Relaxed structures: Pm-3n V3Sn(100) on I41/amd YSi2(001)

5 cells of V3Sn(100) on 8 of YSi2(001), with [02-1] along [1-10]; the film is strained by +1.5% and +1.5% in the plane and −1.1% along its normal. The learned potential PET-MAD placed the film on the substrate, for up to three pairs of terminations. DFT then relaxed up to 6 Å on each side of the interface, with the rest of the substrate held and the rest of the film rigid, and the same atoms of each slab alone.

The interface (64 Si, 25 Sn, 75 V and 32 Y atoms), relaxed in r2SCAN+rVV10:
196
Lattice="7.9054 7.9054 0 -7.9054 7.9054 0 0 0 38.4" pbc="T T F"
Si -1.973 3.947 6.533
Si 1.979 3.947 6.533
Si -5.926 7.9 6.533
Si -1.973 7.9 6.533
Si 1.979 7.9 6.533
Si 5.932 7.899 6.533
Si -1.973 11.852 6.533
Si 1.979 11.852 6.533
Y 0.004 1.974 7.629
Y -3.948 5.926 7.629
Y 0.004 5.926 7.629
Y 3.957 5.926 7.629
Y -3.948 9.879 7.629
Y 0.004 9.879 7.629
Y 3.957 9.879 7.629
Y 0.005 13.832 7.629
Si -1.973 3.949 8.821
Si 1.98 3.949 8.821
Si -5.926 7.902 8.821
Si -1.973 7.902 8.821
Si 1.98 7.902 8.821
Si 5.932 7.902 8.821
Si -1.973 11.854 8.821
Si 1.98 11.854 8.821
Si -1.973 1.973 10.07
Si -5.926 5.926 10.07
Si -1.973 5.926 10.07
Si 1.98 5.926 10.07
Si -5.926 9.879 10.07
Si -1.973 9.879 10.07
Si 1.98 9.879 10.07
Si -1.973 13.831 10.07
Y 0 -0.001 11.261
Y -3.953 3.951 11.261
Y 0 3.951 11.261
Y 3.953 3.951 11.261
Y -3.953 7.904 11.261
Y 0 7.904 11.261
Y 3.953 7.904 11.261
Y 0 11.857 11.261
Si -1.976 1.976 12.379
Si 1.976 1.976 12.379
Si -5.929 5.929 12.379
Si -1.976 5.929 12.379
Si 1.976 5.929 12.379
Si 5.929 5.929 12.379
Si -1.976 9.882 12.379
Si 1.976 9.882 12.379
Si 0 1.976 13.631
Si -3.953 5.929 13.631
Si 0 5.929 13.631
Si 3.953 5.929 13.631
Si -3.953 9.882 13.631
Si 0 9.882 13.631
Si 3.953 9.882 13.631
Si 0 13.835 13.631
Y -1.946 3.949 14.722
Y -5.952 7.924 14.676
Y -1.98 7.931 14.715
Y 1.99 7.921 14.747
Y 5.927 7.905 14.735
Y -2.025 11.863 14.731
Y 1.972 11.889 14.71
Y 1.994 3.909 14.791
Si 0.055 5.965 15.913
Si 4.005 9.896 15.908
Si -0.107 10.004 15.944
Si 3.997 5.906 15.989
Si -3.979 6.191 15.967
Si 0.001 1.773 16.072
Si -3.98 9.552 16.275
Si -0.001 14.451 16.438
Si -3.897 4.046 17.037
Si -0.059 12.129 17.018
Si 0.004 3.899 17.13
Si 3.951 7.935 17.227
Si -0.023 7.994 17.183
Si -3.989 11.773 17.258
Y 1.942 10.064 17.898
Y -1.892 5.954 17.951
Y 1.945 5.959 18.07
Y -2.043 2.071 18.296
Y -5.628 5.875 18.41
Si -3.948 8.201 18.396
Y -1.842 10.066 18.405
Y 1.785 2.109 18.523
Y 5.683 5.927 18.533
Si -0.02 15.748 18.472
Si 0.076 11.963 19.423
Si -0.206 4.09 19.606
Si 3.666 3.963 19.799
Si 1.672 8.194 20.044
Si 4.336 8.143 20.076
Si 3.663 10.468 20.131
Si -3.236 6.85 20.172
Si 0.176 14.143 20.196
V -2.333 4.636 20.843
V 6.938 8.261 20.818
V -3.837 9.257 20.784
V 2.74 6.187 20.912
V 1.189 10.445 20.903
V -0.381 2.742 21.792
V 2.179 3.555 21.864
Sn -6.274 8.721 21.882
Sn -1.411 10.058 21.871
Sn 0.161 5.53 21.961
V 5.291 9.743 21.983
V -0.872 12.814 21.997
V -3.359 11.994 22.086
Sn 5.019 6.833 22.227
V -1.884 7.366 22.169
V 0.584 8.216 22.225
V 2.98 8.928 22.21
V 1.311 13.809 22.244
V -4.328 6.746 22.281
Sn 3.25 11.87 22.251
V -3.845 9.384 23.144
V -2.21 4.742 23.207
V 2.541 6.217 23.239
V 7.304 7.826 23.242
V 0.883 10.946 23.269
Sn -1.438 2.329 24.436
V -5.81 7.448 24.42
V -1.843 11.309 24.439
V 1.284 1.864 24.492
Sn 3.261 3.819 24.472
V 0.54 4.274 24.45
V -0.267 6.603 24.501
V -1.011 8.969 24.46
V -5.026 5.105 24.637
V 5.275 5.708 24.607
Sn -3.027 7.061 24.591
V 4.519 8.223 24.556
Sn 1.744 8.581 24.589
V 3.724 10.512 24.568
Sn 0.096 13.345 24.563
V 7.235 7.889 25.721
V -2.233 4.673 25.754
V 2.523 6.183 25.751
V -3.829 9.437 25.754
V 0.932 10.972 25.754
V -0.207 2.601 26.95
V 2.116 3.377 26.948
V -4.208 6.539 26.948
V -1.788 7.344 26.95
V 0.535 8.121 26.948
V 2.955 8.925 26.95
V 5.279 9.702 26.948
V -3.369 12.088 26.95
V -1.046 12.864 26.948
V 1.374 13.669 26.95
Sn 0.163 5.363 26.95
Sn 4.907 6.944 26.95
Sn -6.161 8.525 26.95
Sn -1.418 10.106 26.95
Sn 3.326 11.687 26.95
V -2.246 4.69 28.17
V 2.497 6.271 28.17
V 7.24 7.852 28.17
V -3.827 9.433 28.17
V 0.916 11.014 28.17
V 1.301 1.941 29.34
Sn -1.458 2.315 29.297
Sn 3.285 3.896 29.297
V -5.023 5.103 29.34
V -0.28 6.684 29.34
Sn -3.039 7.058 29.297
V 4.463 8.265 29.34
Sn 1.704 8.639 29.297
V -1.861 11.428 29.34
Sn 0.123 13.382 29.297
V 0.521 4.285 29.539
V 5.264 5.866 29.539
V -5.803 7.447 29.539
V -1.06 9.028 29.539
V 3.683 10.609 29.539
V -2.25 4.699 30.655
V 2.494 6.28 30.655
V 7.237 7.861 30.655
V -3.831 9.442 30.655
V 0.912 11.023 30.655
V -0.348 2.974 31.607
V 1.99 3.752 31.596
V 4.396 4.555 31.607
V -4.335 6.915 31.596
V -1.929 7.717 31.607
V 0.408 8.496 31.596
V 2.814 9.299 31.607
V 5.152 10.077 31.596
V -1.173 13.239 31.596
V 1.233 14.042 31.607
Sn 0.041 5.728 32.024
Sn 4.784 7.309 32.024
Sn -6.284 8.89 32.024
Sn -1.54 10.471 32.024
Sn 3.203 12.052 32.024

The strained slab of Pm-3n V3Sn(100) alone (25 Sn and 75 V atoms), relaxed in r2SCAN+rVV10:
100
Lattice="7.9054 7.9054 0 -7.9054 7.9054 0 0 0 25.6" pbc="T T F"
V -1.892 3.659 7.246
V 2.813 5.309 7.246
V 6.894 8.831 7.248
V -4.194 10.503 7.247
V 0.897 11.057 7.344
Sn 4.847 7.082 8.033
Sn 0.087 5.531 8.104
Sn -6.176 8.627 8.1
Sn -1.541 10.187 8.087
Sn 3.354 11.882 8.077
V -3.966 6.772 8.415
V -2.117 7.38 8.417
V 2.671 9.071 8.394
V -0.871 13.026 8.396
V 0.538 8.361 8.483
V 1.262 13.715 8.467
V -0.276 2.715 8.586
V 2.089 3.533 8.587
V 5.133 9.789 8.589
V -3.318 12.282 8.589
V 2.482 6.337 9.416
V 7.234 7.802 9.407
V -2.255 4.66 9.491
V -3.833 9.493 9.5
V 0.913 11.025 9.473
V 0.487 4.317 10.731
V -5.019 5.09 10.735
V 5.267 5.91 10.713
V -5.793 7.458 10.729
V -1.054 9.027 10.704
V 3.686 10.63 10.704
V -1.866 11.399 10.742
V 1.343 1.9 10.755
V -0.286 6.66 10.761
V 4.47 8.221 10.751
Sn -1.466 2.298 10.894
Sn 3.282 3.96 10.893
Sn -3.045 7.08 10.898
Sn 1.703 8.662 10.867
Sn 0.12 13.393 10.861
V -2.221 4.683 12.021
V 2.471 6.3 12.017
V 7.243 7.864 12.009
V -3.883 9.493 12.003
V 0.902 11.039 12.061
V -0.226 2.646 13.232
V 2.097 3.422 13.23
Sn 0.144 5.408 13.233
V -4.227 6.585 13.23
Sn 4.887 6.989 13.233
V -1.807 7.39 13.232
V 0.516 8.166 13.23
Sn -6.18 8.57 13.233
V 2.936 8.971 13.232
V 5.259 9.747 13.23
Sn -1.437 10.151 13.233
Sn 3.306 11.732 13.233
V -3.388 12.133 13.232
V -1.065 12.909 13.23
V 1.355 13.714 13.232
V -2.265 4.735 14.452
V 2.478 6.316 14.452
V 7.221 7.897 14.452
V -3.846 9.478 14.452
V 0.897 11.059 14.452
V 1.282 1.986 15.623
Sn -1.477 2.36 15.58
Sn 3.266 3.941 15.58
V -5.043 5.148 15.623
V -0.299 6.73 15.623
Sn -3.058 7.103 15.58
V 4.444 8.311 15.623
Sn 1.685 8.684 15.58
V -1.88 11.473 15.623
Sn 0.104 13.427 15.58
V 0.502 4.33 15.821
V 5.245 5.911 15.821
V -5.823 7.492 15.821
V -1.079 9.073 15.821
V 3.664 10.654 15.821
V -2.269 4.744 16.938
V 2.474 6.325 16.938
V 7.218 7.906 16.938
V -3.85 9.487 16.938
V 0.893 11.068 16.938
V -0.367 3.019 17.89
V 1.97 3.797 17.878
V 4.376 4.6 17.89
V -4.354 6.96 17.878
V -1.948 7.763 17.89
V 0.389 8.541 17.878
V 2.795 9.344 17.89
V 5.132 10.122 17.878
V -1.192 13.284 17.878
V 1.214 14.087 17.89
Sn 0.021 5.773 18.306
Sn 4.765 7.354 18.306
Sn -6.303 8.935 18.306
Sn -1.56 10.517 18.306
Sn 3.184 12.098 18.306

The interface (64 Si, 25 Sn, 75 V and 32 Y atoms), relaxed in r2SCAN+rVV10:
196
Lattice="7.9054 7.9054 0 -7.9054 7.9054 0 0 0 40.32" pbc="T T F"
Si -1.973 3.947 7.438
Si 1.979 3.947 7.438
Si -5.926 7.9 7.438
Si -1.973 7.9 7.438
Si 1.979 7.9 7.438
Si 5.932 7.899 7.438
Si -1.973 11.852 7.438
Si 1.979 11.852 7.438
Y 0.004 1.974 8.534
Y -3.948 5.926 8.534
Y 0.004 5.926 8.534
Y 3.957 5.926 8.534
Y -3.948 9.879 8.534
Y 0.004 9.879 8.534
Y 3.957 9.879 8.534
Y 0.005 13.832 8.534
Si -1.973 3.949 9.725
Si 1.98 3.949 9.725
Si -5.926 7.902 9.725
Si -1.973 7.902 9.725
Si 1.98 7.902 9.725
Si 5.932 7.902 9.725
Si -1.973 11.854 9.725
Si 1.98 11.854 9.725
Si -1.973 1.973 10.974
Si -5.926 5.926 10.974
Si -1.973 5.926 10.974
Si 1.98 5.926 10.974
Si -5.926 9.879 10.974
Si -1.973 9.879 10.974
Si 1.98 9.879 10.974
Si -1.973 13.831 10.974
Y 0 -0.001 12.166
Y -3.953 3.951 12.166
Y 0 3.951 12.166
Y 3.953 3.951 12.166
Y -3.953 7.904 12.166
Y 0 7.904 12.166
Y 3.953 7.904 12.166
Y 0 11.857 12.166
Si -1.976 1.976 13.283
Si 1.976 1.976 13.283
Si -5.929 5.929 13.283
Si -1.976 5.929 13.283
Si 1.976 5.929 13.283
Si 5.929 5.929 13.283
Si -1.976 9.882 13.283
Si 1.976 9.882 13.283
Si 0 1.976 14.535
Si -3.953 5.929 14.535
Si 0 5.929 14.535
Si 3.953 5.929 14.535
Si -3.953 9.882 14.535
Si 0 9.882 14.535
Si 3.953 9.882 14.535
Si 0 13.835 14.535
Y 1.99 11.85 15.64
Y -1.954 3.972 15.712
Y 1.949 3.962 15.667
Y -5.945 7.91 15.695
Y -1.957 7.907 15.704
Y 1.973 7.873 15.666
Y 5.905 7.908 15.698
Y -1.983 11.858 15.678
Si -3.947 5.927 16.843
Si -0.008 2.01 16.909
Si 3.904 5.874 16.916
Si 0.094 9.725 16.915
Si 3.9 9.808 16.9
Si -4.007 9.963 16.867
Si 0.006 13.877 16.854
Si 0.009 5.974 16.962
Si 0.134 11.801 17.967
Si 3.827 11.809 18.026
Si -3.942 7.929 18.073
Si -0.037 0.05 18.23
Si 0.013 3.957 18.247
Si 3.838 7.865 18.153
Si 3.88 3.954 18.32
Si 0.017 7.892 18.47
Y -5.928 5.967 19.034
Y -2.013 9.96 19.012
Y -1.928 13.716 19.016
Y -2.047 5.855 19.142
Y -2.008 2.078 19.221
Y -5.905 9.814 19.239
Y 1.956 5.881 19.289
Y 2.038 9.552 20.076
Si -0.078 11.661 20.299
Si 3.748 11.976 20.279
Si 4.498 7.813 20.361
Si -3.787 7.823 20.496
Si -0.001 3.749 20.714
Si -1.129 8.082 20.82
Si 4.098 4.919 21.106
Si 0.021 14.044 21.108
Sn -0.208 0.89 22.045
V -4.357 5.948 22.139
Sn -3.357 10.256 22.135
V 5.762 6.802 22.25
V -0.501 9.986 22.235
V -1.486 12.286 22.206
V 1.233 5.14 22.32
Sn -1.596 5.552 22.261
Sn 2.952 7.245 22.308
V -5.371 8.337 22.272
V 1.765 2.741 22.386
V 4.96 9.153 22.384
Sn 1.537 11.91 22.385
V -3.57 3.638 22.487
V 0.366 7.443 22.492
V -0.92 3.158 23.409
V -2.465 7.924 23.411
V 3.803 4.784 23.536
V 2.264 9.574 23.524
V 0.681 14.345 23.461
V 1.064 1.215 24.551
V 6.609 8.34 24.642
V -4.469 9.918 24.636
V -2.122 10.714 24.598
Sn 1.444 3.989 24.739
V -2.873 5.179 24.655
V -0.473 6.014 24.682
V 1.822 6.762 24.71
Sn -4.84 7.148 24.657
V 4.29 7.573 24.663
Sn -0.13 8.791 24.716
V 0.232 11.515 24.704
V 2.713 12.31 24.731
Sn -1.692 13.485 24.674
Sn 4.646 10.309 24.781
V -2.488 7.958 25.835
V -0.905 3.211 25.903
V 3.838 4.789 25.907
V 2.254 9.545 25.911
V 0.675 14.277 25.869
Sn -0.098 0.847 27.118
V 1.888 2.8 27.12
V 1.079 5.22 27.119
Sn -1.679 5.59 27.118
V -4.436 5.963 27.12
V 5.822 6.801 27.119
Sn 3.064 7.171 27.118
V 0.307 7.544 27.12
V -5.246 8.383 27.119
V 5.051 9.125 27.12
V -0.503 9.964 27.119
Sn -3.26 10.333 27.118
V 4.241 11.545 27.119
Sn 1.483 11.914 27.118
V -1.274 12.287 27.12
V -0.894 3.218 28.314
V 3.849 4.799 28.314
V -2.475 7.961 28.314
V 2.268 9.542 28.314
V 0.687 14.285 28.314
Sn 1.48 4.004 29.485
Sn -4.844 7.166 29.485
Sn -0.101 8.747 29.485
Sn 4.642 10.328 29.485
Sn -1.682 13.49 29.485
V 1.108 1.243 29.561
V -2.89 5.181 29.553
V -0.473 5.986 29.561
V 1.854 6.762 29.553
V 4.271 7.567 29.561
V 6.597 8.343 29.553
V -4.471 9.925 29.553
V -2.054 10.729 29.561
V 0.273 11.506 29.553
V 2.689 12.31 29.561
V -0.888 3.215 30.845
V 3.855 4.796 30.845
V -2.469 7.959 30.845
V 2.274 9.54 30.845
V 0.693 14.283 30.845
V 1.821 2.969 31.935
V 1.122 5.056 31.922
V -4.504 6.131 31.935
V 5.865 6.637 31.922
V 0.24 7.712 31.935
V -5.202 8.218 31.922
V 4.983 9.293 31.935
V -0.459 9.799 31.922
V 4.284 11.38 31.922
V -1.341 12.455 31.935
Sn -0.109 0.841 32.11
Sn -1.69 5.584 32.11
Sn 3.053 7.165 32.11
Sn -3.271 10.327 32.11
Sn 1.472 11.908 32.11
V -0.845 3.229 32.969
V 3.898 4.81 32.969
V -2.426 7.972 32.969
V 2.317 9.553 32.969
V 0.736 14.297 32.969

The strained slab of Pm-3n V3Sn(100) alone (25 Sn and 75 V atoms), relaxed in r2SCAN+rVV10:
100
Lattice="7.9054 7.9054 0 -7.9054 7.9054 0 0 0 24" pbc="T T F"
Sn -1.67 5.585 6.45
Sn -0.09 0.842 6.452
Sn 3.073 7.168 6.454
Sn -3.251 10.329 6.453
Sn 1.493 11.909 6.454
V 1.964 2.605 6.987
V -3.722 3.826 6.989
V 1.02 5.402 6.987
V -4.359 5.769 6.986
V 5.761 6.991 6.992
V 0.382 7.345 6.989
V -5.305 8.567 6.988
V 5.125 8.935 6.983
V -0.559 10.141 6.983
V -1.194 12.083 6.992
V -0.879 3.213 7.901
V 3.863 4.794 7.901
V -2.46 7.959 7.901
V 2.283 9.539 7.903
V 0.703 14.282 7.9
V 1.071 1.24 9.102
V -2.83 5.188 9.103
V -0.508 5.983 9.101
V 1.915 6.769 9.105
V 4.237 7.563 9.104
V 6.655 8.351 9.105
V -4.409 9.931 9.104
V -2.087 10.725 9.103
V 0.332 11.513 9.105
V 2.653 12.308 9.103
Sn 1.493 4.004 9.233
Sn -4.832 7.167 9.233
Sn -0.087 8.747 9.234
Sn 4.654 10.328 9.233
Sn -1.669 13.49 9.233
V -0.88 3.212 10.365
V 3.865 4.794 10.364
V -2.459 7.956 10.365
V 2.283 9.537 10.366
V 0.701 14.28 10.364
Sn -0.085 0.842 11.609
V 1.902 2.796 11.611
V 1.092 5.216 11.61
Sn -1.666 5.586 11.609
V -4.423 5.959 11.611
V 5.835 6.797 11.61
Sn 3.077 7.167 11.609
V 0.321 7.54 11.611
V -5.232 8.378 11.61
V 5.064 9.121 11.611
V -0.489 9.96 11.61
Sn -3.247 10.329 11.609
V 4.254 11.541 11.61
Sn 1.496 11.91 11.609
V -1.26 12.283 11.611
V -0.88 3.214 12.805
V 3.863 4.795 12.805
V -2.461 7.957 12.805
V 2.282 9.538 12.805
V 0.701 14.281 12.805
Sn 1.493 4 13.976
V -2.876 5.177 14.044
V 1.867 6.758 14.044
Sn -4.831 7.162 13.976
V 6.61 8.339 14.044
Sn -0.088 8.743 13.976
V -4.457 9.92 14.044
Sn 4.655 10.324 13.976
V 0.286 11.502 14.044
Sn -1.669 13.486 13.976
V 1.122 1.239 14.052
V -0.459 5.982 14.052
V 4.284 7.563 14.052
V -2.04 10.725 14.052
V 2.703 12.306 14.052
V -0.875 3.211 15.336
V 3.868 4.792 15.336
V -2.456 7.955 15.336
V 2.287 9.536 15.336
V 0.706 14.279 15.336
V 1.834 2.965 16.426
V 1.136 5.052 16.413
V -4.49 6.127 16.426
V 5.879 6.633 16.413
V 0.253 7.708 16.426
V -5.189 8.214 16.413
V 4.996 9.289 16.426
V -0.445 9.795 16.413
V 4.298 11.376 16.413
V -1.328 12.451 16.426
Sn -0.096 0.837 16.601
Sn -1.677 5.58 16.601
Sn 3.067 7.161 16.601
Sn -3.258 10.323 16.601
Sn 1.485 11.904 16.601
V -0.832 3.225 17.46
V 3.911 4.806 17.46
V -2.413 7.968 17.46
V 2.33 9.549 17.46
V 0.749 14.293 17.46
